Relaxed point defects in Al2GeSe4 (P1)

Each is one defect in a periodic cell, named by the atoms that it adds and removes. Nearby atoms may have rearranged, and its site needn't be the most stable one. Unless it was free, the lattice is the bulk crystal's, which may come from another functional.

One Ge vacancy (Al18Ge8Se36, net moment 2 μB), relaxed in r2SCAN+rVV10:
62
Lattice="-9.3874 5.4258 -0.1096 12.4767 -10.6471 -10.572 -29.7217 2.8477 5.2523" pbc="T T T"
Se 4.687 -8.088 -9.848
Al 5.604 -6.671 -8.163
Se 1.632 -6.1 -8.197
Se -4.729 -6.065 -8.089
Se -7.902 -4.227 -8.036
Al 0.678 -3.884 -7.961
Al -5.596 -3.798 -8.014
Al -0.736 -6.62 -7.947
Se -1.614 -4.419 -7.903
Al -11.8 -3.812 -7.814
Se -4.796 -2.274 -6.325
Se -7.965 -7.666 -6.138
Se -10.828 -2.44 -6.132
Ge -2.28 -2.218 -5.504
Ge -14.934 -2.276 -5.201
Ge -8.377 -2.34 -4.819
Se -3.317 0.073 -4.559
Se -18.954 -5.199 -4.546
Se -9.451 0.071 -4.519
Se -11.629 -5.684 -4.352
Se -6.449 -5.245 -4.413
Se -24.624 -1.533 -3.436
Se -15.63 -3.361 -2.88
Al -17.991 -3.873 -2.81
Al -11.642 -3.877 -2.751
Se -12.604 -1.723 -2.769
Al -8.669 1.533 -2.787
Se -12.549 1.903 -2.816
Se -6.286 1.979 -2.768
Al -22.309 -1.319 -2.736
Al -3.989 -1.305 -2.672
Al -14.883 1.522 -2.745
Se -9.292 -3.302 -2.554
Se -6.342 -1.673 -2.634
Se -0.147 -1.689 -2.637
Al -16.508 -1.119 -2.619
Al -10.334 -1.124 -2.603
Se -18.84 -1.619 -2.522
Se -21.788 -3.625 -2.427
Se -28.057 0.316 -0.984
Se -21.959 0.295 -0.965
Se -3.258 0.184 -0.898
Se -9.494 0.298 -0.86
Se -15.738 0.275 -0.837
Ge -0.886 0.105 0.119
Ge -7.09 0.045 0.197
Ge -19.623 0.318 0.218
Ge -13.317 0.322 0.217
Ge -25.661 0.503 0.44
Se -20.48 2.776 0.764
Se -14.25 2.692 0.897
Se -26.703 2.864 0.886
Al -32.144 4.286 2.449
Se -23.376 4.631 2.404
Se -29.762 4.751 2.439
Al -19.597 4.201 2.509
Se -23.607 1.07 2.618
Al -21.291 1.563 2.688
Al -25.725 4.159 2.705
Al -27.586 1.638 2.791
Se -26.586 6.353 2.949
Se -26.311 2.689 4.53
